Relaxed surfaces of ScLuVFe3 (R3m)

Miller indices refer to the conventional cell with roughly a = 5.2 Å, c = 12.4 Å. A slab's termination, or an adsorbate's site, needn't be the most stable one. Unless it was free, the lattice is the bulk crystal's, which may come from another functional.

A (10-11) slab (18 Fe, 6 Lu, 6 Sc and 6 V atoms, net moment 20.1 μB), relaxed in r2SCAN with the first 14 atoms held:
36
Lattice="5.1727 0 0 0 8.7483 0 0 0 27.8718" pbc="T T F"
Fe 0 4.27 11.831
Fe 2.586 8.644 11.831
Lu 0 1.32 12.35
Lu 2.586 5.694 12.35
V 2.586 1.32 13.939
Fe 1.295 3.504 13.939
Fe 3.878 3.504 13.939
V 0 5.694 13.939
Fe 1.291 7.878 13.939
Fe 3.882 7.878 13.939
Sc 0 1.301 15.521
Sc 2.586 5.675 15.521
Fe 2.586 2.741 16.041
Fe 0 7.115 16.041
Fe 2.586 5.683 7.895
Lu 2.586 2.667 8.1
Lu 0 7.196 8.077
V 0 2.809 9.639
V 2.586 7.268 9.643
Fe 1.284 4.981 9.74
Fe 3.888 4.981 9.74
Fe 1.306 0.657 9.794
Fe 3.867 0.657 9.794
Sc 2.586 2.821 11.265
Sc 0 7.194 11.26
Lu 0 4.172 16.588
Lu 2.586 8.542 16.585
Fe 1.298 2.002 18.132
Fe 3.875 2.002 18.132
Fe 1.286 6.345 18.11
Fe 3.887 6.345 18.11
V 0 8.473 18.223
V 2.586 4.186 18.272
Sc 0 4.222 19.702
Sc 2.586 8.683 19.702
Fe 0 1.339 19.981

A (10-11) slab (9 Fe, 3 Lu, 3 Sc and 3 V atoms, net moment 10 μB), relaxed in r2SCAN with the first 8 atoms held:
18
Lattice="5.0816 0 0 -2.4488 4.4526 0 0 0 27.3521" pbc="T T F"
Fe 1.406 2.173 11.311
Lu 3.945 0.672 11.831
Fe 1.406 0.669 13.42
V 0.18 2.898 13.419
Fe 2.724 2.898 13.42
Sc 3.962 0.662 15.001
Fe -1.043 3.621 15.522
Lu 1.497 2.12 16.041
Lu -1.106 3.658 7.623
V 2.667 1.428 9.102
Fe 0.126 1.45 9.253
Fe 1.423 3.643 9.253
Sc -1.113 3.663 10.741
Fe -1.058 2.129 17.598
Fe 0.257 4.353 17.598
V -2.228 4.322 17.692
Sc 1.369 2.195 19.193
Fe 3.92 0.687 19.459

A (0001) slab (18 Fe, 6 Lu, 6 Sc and 6 V atoms, net moment 17.8 μB), relaxed in r2SCAN with the first 14 atoms held:
36
Lattice="5.1727 0 0 0 8.9594 0 0 0 27.5741" pbc="T T F"
V 0 2.986 11.731
V 2.586 7.466 11.731
Sc 0 0 12.253
Sc 2.586 4.48 12.253
Fe 1.291 2.241 13.784
Fe 3.882 2.241 13.784
Fe 0 4.477 13.784
Fe 1.295 6.721 13.784
Fe 3.878 6.721 13.784
Fe 2.586 8.957 13.784
Lu 0 0 15.3
Lu 2.586 4.48 15.3
V 2.586 1.493 15.843
V 0 5.973 15.843
V 0 8.943 7.781
Sc 2.586 1.684 8.203
Sc 0 5.814 8.219
Fe 0 1.517 9.622
Fe 2.586 5.943 9.645
Fe 1.302 8.196 9.626
Fe 3.87 8.196 9.626
Fe 1.302 3.754 9.709
Fe 3.87 3.754 9.709
Lu 2.586 1.491 11.189
Lu 0 5.974 11.189
Sc 0 2.985 16.4
Sc 2.586 7.469 16.398
Fe 1.291 5.2 17.816
Fe 3.881 5.2 17.816
Fe 1.307 0.772 17.941
Fe 3.865 0.772 17.941
Fe 2.586 3.02 17.912
Fe 0 7.448 17.951
Lu 0 3.218 19.435
Lu 2.586 7.194 19.446
V 0 0.048 19.79

A (10-14) slab (15 Fe, 5 Lu, 5 Sc and 5 V atoms, net moment 16.6 μB), relaxed in r2SCAN with the first 12 atoms held:
30
Lattice="5.1727 0 0 0 7.2512 0 0 0 26.6798" pbc="T T F"
Lu 2.586 0.667 11.41
Sc 0 2.501 11.44
Fe 1.295 5.213 11.432
Fe 3.878 5.213 11.432
Fe 2.586 3.371 12.7
V 0 6.996 12.704
Lu 0 4.228 13.95
Fe 1.291 1.523 13.972
Fe 3.882 1.523 13.972
Sc 2.586 6.062 13.98
V 2.586 3.306 15.243
Fe 0 6.932 15.24
V 0 0.353 7.651
Fe 2.586 3.286 7.853
Lu 0 4.291 8.692
Sc 2.586 6.26 8.824
Fe 1.312 1.628 9.043
Fe 3.861 1.628 9.043
Fe 0 6.993 10.125
V 2.586 3.509 10.171
Lu 2.586 0.545 16.486
Sc 0 2.386 16.523
Fe 1.284 5.071 16.572
Fe 3.888 5.071 16.572
Fe 2.586 3.253 17.801
V 0 6.826 17.778
Fe 1.292 1.416 18.888
Fe 3.881 1.416 18.888
Sc 2.586 5.992 19.016
Lu 0 3.976 19.135

A (20-25) slab (21 Fe, 7 Lu, 7 Sc and 7 V atoms, net moment 23.1 μB), relaxed in r2SCAN with the first 16 atoms held:
42
Lattice="5.1727 0 0 -2.5864 11.1066 0 0 0 26.6458" pbc="T T F"
Lu 2.586 1.642 11.125
Fe 2.586 4.569 11.762
Fe -1.291 10.12 11.765
Fe 1.291 10.12 11.765
Sc 2.586 7.481 12.393
V 0 1.04 12.595
Lu 0 5.69 12.783
Fe 1.291 3.061 13.423
Fe 3.882 3.061 13.423
Fe 0 8.617 13.42
Sc 2.586 0.422 14.051
V 2.586 5.087 14.253
Lu 2.586 9.737 14.441
Fe 0 1.558 15.079
Fe -1.295 7.108 15.081
Fe 1.295 7.108 15.081
V 0 0.473 7.595
Lu 0 4.548 7.738
Fe 1.287 2.122 8.605
Fe 3.886 2.122 8.605
Fe 0 7.508 8.699
Sc 0 10.585 9
V 2.586 4.14 9.235
Lu 2.586 8.605 9.302
Fe 0 0.461 10.095
Fe -1.294 6.036 10.136
Fe 1.294 6.036 10.136
Sc 0 3.448 10.722
V 0 8.135 10.91
Sc 0 4.508 15.734
V 0 9.087 15.909
Lu 2.586 2.685 16.091
Fe 1.295 0.066 16.698
Fe 3.878 0.066 16.698
Fe 2.586 5.64 16.735
Sc 2.586 8.65 17.416
V 0 1.993 17.604
Lu 0 6.68 17.93
Fe 0 9.689 18.122
Fe 1.322 4.038 18.227
Fe 3.851 4.038 18.227
Sc 2.586 1.409 18.937

A (01-12) slab (18 Fe, 6 Lu, 6 Sc and 6 V atoms, net moment 19.2 μB), relaxed in r2SCAN with the first 16 atoms held:
36
Lattice="5.0816 0 0 0 10.3454 0 0 0 26.1135" pbc="T T F"
V 0.18 0 11.244
Fe 2.724 0 11.245
V 0.18 5.173 11.244
Fe 2.724 5.173 11.245
Lu 1.497 2.586 12.134
Lu 1.497 7.759 12.134
Fe 4.039 1.291 13.054
Fe 4.039 3.882 13.054
Fe 4.039 6.464 13.054
Fe 4.039 9.054 13.054
Sc 1.513 0 13.967
Sc 1.513 5.173 13.967
Fe 0.276 2.586 14.869
V 2.813 2.586 14.869
Fe 0.276 7.759 14.869
V 2.813 7.759 14.869
V 2.438 7.76 7.727
Fe 5.017 7.759 7.95
Lu 4.007 0.06 8.371
Lu 4.003 5.113 8.374
Fe 1.384 6.429 9.448
Fe 1.388 9.087 9.446
Fe 1.46 3.903 9.546
Fe 1.463 1.268 9.551
Sc 3.966 2.587 10.344
Sc 3.943 7.758 10.324
Lu 4.155 0.001 15.751
Lu 4.126 5.173 15.819
Fe 1.548 3.819 16.581
Fe 1.544 6.529 16.575
Fe 1.622 1.32 16.664
Fe 1.618 9.028 16.666
Sc 4.091 2.564 17.667
Sc 4.088 7.782 17.67
Fe 3.048 0.001 18.208
V 0.559 -0.001 18.399

A (11-20) slab (12 Fe, 4 Lu, 4 Sc and 4 V atoms, net moment 12.3 μB), relaxed in r2SCAN:
24
Lattice="5.0816 0 0 -0.1839 7.2488 0 0 0 25.5814" pbc="T T F"
Fe 3.71 5.389 7.902
Lu 3.904 0.97 8.746
V 2.315 3.536 8.858
Sc 1.168 6.3 8.926
Fe 4.9 3.681 9.104
Fe 1.248 1.797 10.225
Fe 3.668 5.474 10.225
V 0.018 0.026 11.473
Fe 2.551 0.019 11.461
Sc 3.731 2.704 11.472
Lu 1.139 4.517 11.52
Fe 1.224 1.829 12.8
Fe 3.673 5.453 12.781
Lu 3.772 0.892 14.061
Fe -0.082 3.644 14.121
V 2.466 3.65 14.109
Sc 1.098 6.329 14.109
Fe 1.219 1.85 15.357
Fe 3.697 5.421 15.356
Fe 2.451 0.056 16.478
Sc 3.8 2.676 16.655
V 4.764 7.161 16.723
Lu 1.271 4.595 16.835
Fe 1.261 1.765 17.679

A (11-23) slab (15 Fe, 5 Lu, 5 Sc and 5 V atoms, net moment 16.3 μB), relaxed in r2SCAN with the first 11 atoms held:
30
Lattice="5.0816 0 0 -2.4488 8.5639 0 0 0 25.3707" pbc="T T F"
Fe 1.406 3.475 10.902
V 0.18 7.756 10.905
Fe 2.724 7.756 10.906
Sc -1.12 5.031 11.183
Fe 1.406 1.128 11.998
Lu 1.497 5.789 12.806
V 0.18 3.069 13.094
Fe 2.724 3.069 13.095
Fe -1.043 7.352 13.091
Sc 3.962 0.344 13.372
Fe -1.043 5.005 14.188
Fe 3.892 1.936 7.839
Lu -1.025 6.54 8.272
V 2.548 3.914 8.681
Fe 1.47 8.189 8.846
Fe 0.019 3.867 8.87
Sc 1.325 1.162 8.956
Fe 1.399 5.822 9.799
Lu 3.928 1.917 10.645
Lu 1.498 1.095 14.983
Fe 4.051 2.7 15.29
Fe 0.242 6.933 15.293
V 2.833 6.923 15.305
Sc 1.541 4.223 15.564
Fe 4.027 0.321 16.337
Fe 0.331 2.22 17.276
Fe 1.552 6.636 17.278
Lu -0.891 4.969 17.351
V 2.938 2.141 17.472
Sc -1.04 8.17 17.794

A (01-15) slab (15 Fe, 5 Lu, 5 Sc and 5 V atoms, net moment 16.9 μB), relaxed in r2SCAN with the first 11 atoms held:
30
Lattice="5.1727 0 0 2.5864 8.5233 0 0 0 25.2259" pbc="T T F"
Fe 2.586 7.573 11.123
Sc 2.586 2.912 11.942
V 5.173 1.353 12.205
Fe 3.878 5.614 12.202
Fe 6.468 5.614 12.202
Lu 5.173 8.306 12.45
Fe 5.173 3.649 13.284
Sc 2.586 7.512 14.103
Fe 1.291 1.69 14.363
Fe 3.882 1.69 14.363
V 5.173 5.952 14.366
Sc 5.173 2.357 7.607
V 2.586 0.857 8.008
Lu 2.586 7.582 7.965
Fe 3.879 4.865 8.068
Fe 6.467 4.865 8.068
Fe 2.586 2.981 8.982
Sc 5.173 6.86 9.777
Fe 1.268 0.984 9.989
Fe 3.904 0.984 9.989
V 2.586 5.318 10.076
Lu 5.173 3.712 10.336
Lu 2.586 4.373 14.584
Fe 5.173 8.252 15.457
Sc 5.173 3.678 16.352
Fe 3.842 6.277 16.408
Fe 6.504 6.277 16.408
V 2.586 1.999 16.461
Lu 5.173 0.346 16.914
Fe 2.586 4.396 17.392

A (02-21) slab (15 Fe, 5 Lu, 5 Sc and 5 V atoms, net moment 16.9 μB), relaxed in r2SCAN with the first 11 atoms held:
30
Lattice="5.1727 0 0 -2.5864 8.3572 0 0 0 25.4312" pbc="T T F"
V 0 7.562 11.2
Sc 2.586 3.763 12.028
Fe 1.295 1.091 12.3
Fe 3.878 1.091 12.3
Fe 0 5.269 12.304
Lu 2.586 6.761 12.572
V 0 2.983 13.404
Sc 0 7.541 14.231
Fe 0 0.69 14.507
Fe -1.291 4.869 14.504
Fe 1.291 4.869 14.504
Sc 0 4.489 7.589
Lu 0 7.617 8.019
Fe 1.28 1.909 8.096
Fe 3.893 1.909 8.096
Fe 2.586 6.049 8.075
V 2.586 3.805 8.978
Sc 2.586 8.333 9.805
Fe 2.586 1.467 10.121
Fe -1.265 5.687 10.069
Fe 1.265 5.687 10.069
Lu 0 2.999 10.386
Lu 2.586 2.2 14.75
V 2.586 6.711 15.689
Sc 0 2.921 16.451
Fe 1.308 0.313 16.563
Fe 3.865 0.313 16.563
Fe 2.586 4.395 16.603
Lu 0 6.056 17.169
V 2.586 2.002 17.789

A (21-31) slab (21 Fe, 7 Lu, 7 Sc and 7 V atoms, net moment 22.5 μB), relaxed in r2SCAN with the first 16 atoms held:
42
Lattice="5.0816 0 0 2.2649 11.1766 0 0 0 26.7721" pbc="T T F"
Lu 1.136 3.197 11.179
Fe 1.227 0.268 11.81
Fe 2.357 5.858 11.812
V 4.902 5.858 11.812
Sc 3.568 8.507 12.442
Fe 3.676 3.793 12.652
Lu 6.034 10.249 12.857
V 2.453 1.733 13.49
Fe 4.99 1.734 13.49
Fe 6.124 7.32 13.487
Sc 1.12 4.382 14.12
Fe 3.492 10.845 14.33
Lu 3.585 6.124 14.534
Fe 3.676 3.195 15.165
V 2.269 8.785 15.167
Fe 4.806 8.786 15.167
Lu 3.73 0.188 7.822
Fe 3.681 4.805 7.823
V 2.323 2.809 8.385
Fe 4.887 2.852 8.619
Fe 6.152 8.527 8.697
Sc 6.195 5.535 9.04
Fe 1.198 0.871 9.358
Lu 3.627 7.352 9.367
Fe 3.667 4.404 10.128
V 2.329 9.989 10.104
Fe 4.826 10.002 10.171
Sc 3.727 1.423 10.738
Fe 6.146 7.884 10.966
Sc 3.75 0.228 15.811
Fe 6.109 6.753 16.003
Lu 1.139 2.009 16.197
Fe 2.327 4.634 16.819
Fe 3.511 10.233 16.835
V 4.839 4.652 16.886
Sc 3.574 7.249 17.49
Fe 3.666 2.591 17.621
Lu 6.119 9.098 18.041
Fe 4.996 0.65 18.34
Fe 6.142 6.157 18.278
V 2.426 0.615 18.536
Sc 1.158 3.267 19.044

A (10-17) slab (21 Fe, 7 Lu, 7 Sc and 7 V atoms, net moment 21.9 μB), relaxed in r2SCAN with the first 16 atoms held:
42
Lattice="5.1727 0 0 -2.5864 11.2322 0 0 0 26.5026" pbc="T T F"
V 2.586 1.622 11.507
Fe -1.291 7.236 11.505
Fe 1.291 7.236 11.505
Lu 0 9.876 12.095
Fe 0 5.155 12.324
Sc 0 0.423 12.539
Fe 1.295 3.067 13.145
Fe 3.878 3.067 13.145
V 2.586 8.685 13.147
Lu 2.586 5.707 13.735
Fe 2.586 0.986 13.963
Sc 0 7.487 14.179
V 0 4.517 14.787
Fe -1.295 10.131 14.785
Fe 1.295 10.131 14.785
Lu 0 1.539 15.375
Sc 0 1.816 7.673
Fe 1.318 4.232 8.406
Fe 3.854 4.232 8.406
V 2.586 10.128 8.366
Lu 2.586 6.885 8.639
Fe 2.586 2.256 9.06
Sc 0 8.827 9.288
Fe 1.295 0.201 9.86
Fe 3.878 0.201 9.86
V 0 5.805 9.898
Lu 0 2.813 10.494
Fe 2.586 9.267 10.614
Sc 2.586 4.605 10.909
Fe 2.586 8.082 15.666
Sc 2.586 3.332 15.832
V 2.586 0.321 16.387
Fe -1.295 5.929 16.451
Fe 1.295 5.929 16.451
Lu 0 8.572 17.104
Fe 0 3.866 17.233
Sc 2.586 10.466 17.55
Fe 1.292 1.882 17.929
Fe 3.88 1.882 17.929
V 2.586 7.248 17.991
Lu 2.586 4.272 18.749
Fe 0 11.179 18.691
